Relaxed surfaces of Zr4CrV3As4 (Pm)

Miller indices refer to the conventional cell with roughly a = 6.7 Å, b = 3.6 Å, c = 8.0 Å, beta = 89.7°. A slab's termination, or an adsorbate's site, needn't be the most stable one. Unless it was free, the lattice is the bulk crystal's, which may come from another functional.

A (210) slab (20 As, 5 Cr, 15 V and 20 Zr atoms, net moment 1.7 μB), relaxed in PBEsol with the first 16 atoms held:
60
Lattice="7.9474 0 0 0.0046 9.8323 0 0 0 26.0967" pbc="T T F"
As 1.087 2.411 11.243
As 2.885 7.327 11.244
As 5.113 3.787 12.411
As 6.866 8.712 12.402
Zr 5.341 1.109 12.648
Zr 6.628 6.024 12.65
V 0.436 0.757 13.029
Cr 7.539 3.182 13.065
V 3.545 5.644 13.059
V 4.443 8.106 13.056
Zr 2.632 2.832 13.442
Zr 1.354 7.732 13.459
As 2.88 0.14 13.695
As 1.087 5.056 13.694
As 6.861 1.524 14.853
As 5.113 6.432 14.862
As 6.968 3.495 7.439
As 5.02 8.412 7.437
Zr 5.464 5.753 7.849
Zr 6.553 0.797 7.856
V 3.615 0.568 8.329
V 4.531 2.861 8.332
V 0.402 5.553 8.302
Cr 7.452 7.768 8.386
As 1.13 9.65 8.429
As 2.891 4.747 8.493
Zr 1.368 2.499 8.6
Zr 2.655 7.441 8.592
As 5.168 1.158 10.053
As 6.809 6.065 10.061
Zr 6.659 3.379 10.203
Zr 5.32 8.307 10.196
Cr 7.585 0.466 10.518
V 3.543 3.022 10.545
V 0.442 7.973 10.494
V 4.404 5.434 10.562
Zr 2.588 0.185 10.95
Zr 1.394 5.088 10.967
Zr 5.387 3.761 15.148
Zr 6.587 8.669 15.146
V 4.431 0.898 15.563
V 0.375 3.477 15.557
Cr 7.538 5.834 15.635
V 3.591 8.316 15.551
Zr 1.321 0.547 15.895
Zr 2.665 5.465 15.894
As 1.179 7.7 16.044
As 2.816 2.771 16.05
Zr 6.61 1.402 17.501
Zr 5.348 6.326 17.513
As 5.104 9.004 17.632
As 6.833 4.077 17.677
V 0.499 5.987 17.75
Cr 7.576 8.28 17.72
V 3.46 1.061 17.78
V 4.362 3.347 17.785
Zr 2.542 8.033 18.246
Zr 1.447 3.103 18.272
As 0.998 0.417 18.659
As 2.967 5.354 18.659

A (101) slab (12 As, 3 Cr, 9 V and 12 Zr atoms, net moment 0.5 μB), relaxed in PBEsol with the first 12 atoms held:
36
Lattice="3.6057 0 0 0 10.3876 0 0 0 29.1583" pbc="T T F"
As 1.803 4.999 12.613
Zr 0 7.039 12.662
Zr 1.803 2.197 13.105
Cr 0 10.192 13.674
As 1.803 8.524 14.015
V 0 4.32 14.228
V 1.803 6.086 14.933
As 0 1.892 15.105
V 1.803 0.201 15.459
Zr 0 8.195 16.025
Zr 1.803 3.367 16.489
As 0 5.392 16.545
As 1.803 0.586 7.42
Zr 0 2.613 7.713
Zr 1.803 8.3 8.106
As 1.803 4.226 8.798
Cr 0 5.904 8.791
V 0 10.349 9.087
V 1.803 1.799 9.77
As 0 8.02 10.037
V 1.803 6.276 10.306
Zr 0 3.894 10.892
As 0 1.1 11.389
Zr 1.803 9.469 11.41
Zr 0 0.946 17.741
As 1.803 9.298 17.756
Zr 1.803 6.498 18.236
Cr 0 4.126 18.86
As 1.803 2.403 19.087
V 0 8.614 19.373
V 1.803 0.058 20.055
As 0 6.206 20.31
V 1.803 4.487 20.384
Zr 0 2.093 21.025
Zr 1.803 7.799 21.427
As 0 9.822 21.723

A (10-1) slab (12 As, 3 Cr, 9 V and 12 Zr atoms, net moment 1.2 μB), relaxed in PBEsol with the first 12 atoms held:
36
Lattice="3.6057 0 0 0 10.3806 0 0 0 29.1203" pbc="T T F"
As 1.803 1.981 12.617
Zr 0 10.325 12.637
Zr 1.803 4.74 13.077
V 0 7.131 13.629
As 1.803 8.838 14.02
Cr 0 2.602 14.201
V 1.803 0.912 14.898
As 0 5.032 15.081
V 1.803 6.739 15.489
Zr 0 9.14 16.038
As 0 1.551 16.503
Zr 1.803 3.574 16.46
As 1.803 6.389 7.428
Zr 0 4.379 7.741
Zr 1.803 8.985 8.092
V 0 0.994 8.628
As 1.803 2.728 8.814
Cr 0 6.98 9.077
V 1.803 5.174 9.739
As 0 9.313 10.008
V 1.803 0.663 10.337
Zr 0 3.053 10.903
As 0 5.846 11.345
Zr 1.803 7.869 11.379
Zr 0 6.034 17.727
As 1.803 8.064 17.776
Zr 1.803 0.447 18.213
V 0 2.836 18.768
As 1.803 4.556 19.09
Cr 0 8.74 19.38
V 1.803 6.911 20.03
As 0 0.784 20.282
V 1.803 2.503 20.495
Zr 0 4.845 21.034
Zr 1.803 9.501 21.311
As 0 7.513 21.685

A (11-2) slab (20 As, 5 Cr, 15 V and 20 Zr atoms, net moment 3.6 μB), relaxed in PBEsol with the first 18 atoms held:
60
Lattice="7.5941 0 0 -3.4288 10.169 0 0 0 26.2472" pbc="T T F"
As 2.692 1.246 11.164
As 5.621 3.6 11.307
V 4.046 5.537 11.294
Cr 1.763 5.386 12.46
As 0.191 7.303 12.466
As 3.132 9.696 12.586
Zr -2.417 7.911 12.801
Zr 3.591 3.006 13.001
V 1.145 0.777 13.091
V 6.407 1.971 13.15
Zr 0.502 9.894 13.233
Zr -1.061 5 13.44
As 0.98 3.226 13.644
As 3.909 5.58 13.787
V 2.334 7.517 13.774
Cr 0.051 7.366 14.94
As -1.521 9.283 14.946
As 4.848 1.507 15.066
As 3.528 3.385 7.381
As -1.033 5.863 7.536
Cr 5.073 1.567 7.758
Zr 0.995 4.122 7.906
Zr 3.589 9.236 8.199
Zr 3.909 5.974 8.313
V 1.067 7.029 8.359
V -1.298 8.234 8.359
As 0.894 9.459 8.381
Zr 2.353 1.116 8.53
As -0.243 1.754 8.607
V 5.671 3.705 8.83
Cr 3.479 3.363 9.936
As 1.915 5.32 10.032
As 4.8 7.71 10.168
Zr -0.711 5.953 10.307
Zr 5.318 1.031 10.481
V 0.49 0.01 10.613
V -0.569 8.979 10.567
Zr 2.185 7.936 10.748
Zr 0.633 3.006 10.931
Zr 3.479 9.896 15.3
Zr 1.91 4.959 15.494
V -0.551 2.746 15.613
V 4.679 3.938 15.683
Zr 2.22 1.697 15.76
Zr 4.818 6.965 15.942
As -0.698 5.223 16.064
As 2.183 7.55 16.223
V 0.622 9.524 16.326
Cr -1.573 9.248 17.399
As 0.157 1.015 17.63
Zr 5.168 1.623 17.711
As 3.186 3.408 17.935
V 5.371 4.693 17.868
V 3.07 5.857 17.876
Zr 0.175 6.933 17.934
Zr 0.504 3.683 17.994
Zr 3.138 8.783 18.316
V 2.472 1.029 18.376
As 5.152 7.066 18.725
As 0.617 9.48 18.917
